Orthorhombic Na2SnI2Cl2 from first principles

Na2SnI2Cl2 was modelled from Na2SnBr4 (Cmmm; itself a constructed crystal) by replacing Br by I, then replacing 50% of the I by Cl in an ordered pattern.

Structure relaxed by PBEsol in the program VASP. Relaxed separately: the hybrid HSE06 (VASP) and the machine-learned potential PET-OMat-S.

Computing times, on virtual CPUs of a shared Intel Xeon server
Method | k-points | One run
PBEsol (VASP) | 4×4×6 | 64 s on 1 CPU
DD-r2SCANH (VASP) | 2×2×3 | 1.7 min on 2 CPUs
HSE06 (VASP) | 3×3×4 | 2.2 min on 12 CPUs
PET-OMat-S | n/a | under 1 s on 1 CPU
One run is the wall time to compute the 7-atom cell from scratch, at fixed geometry with those k-points, plus any analysis of its bands, orbitals and charges, which differs between methods. One run of DD-r2SCANH (VASP) leaves out the run for its permittivity. Semilocal runs correct the energies, forces and stresses of HSE06 (VASP) for a coarse k-mesh, and a single run's time leaves them out.

Spin-orbit coupling is left out of the properties listed below, though the crystal holds I. The formation energy's elemental references include the I2 molecule. The HSE06 k-mesh is coarse, which can put its gap about 0.05 eV off.

Property | Method and value
Band gap (eV) | PBEsol gives 1.97, HSE06 gives 2.94
Formation energy (eV/atom) | PBEsol gives −1.286, HSE06 gives −1.292, PET-OMat-S gives −1.339
Volume per atom (Å³) | PBEsol gives 31.36, HSE06 gives 32.93, PET-OMat-S gives 33.48
Harmonic-mean electron mass (m_e) | PBEsol gives 0.467
Harmonic-mean hole mass (m_e) | PBEsol gives 0.57

In PBEsol the gap is indirect; the valence edge is mainly I p and Sn s; the conduction edge is mainly Sn p and I p. Local-orbital LDA in the program SIESTA disagrees on the volume per atom, giving 28.80 Å³.

At 0 K, PBEsol finds almost no stiffness against one strain. Its PBEsol energy of mixing from Na2SnI4 and Na2SnCl4 in the Cmmm structure is +6 meV/atom.

The crystal is orthorhombic, Cmmm (No. 65), with a = 8.322 Å, b = 12.648 Å, c = 4.171 Å. Its sites are Na 4e (1/4, 1/4, 0); I 4g (0.222, 0, 0); Cl 4j (0, 0.2748, 1/2); Sn 2c (0, 1/2, 1/2). Na has 4 Cl at 2.96 and 2 I at 3.17 Å; Sn has 2 Cl at 2.85 and 4 I at 3.12 Å.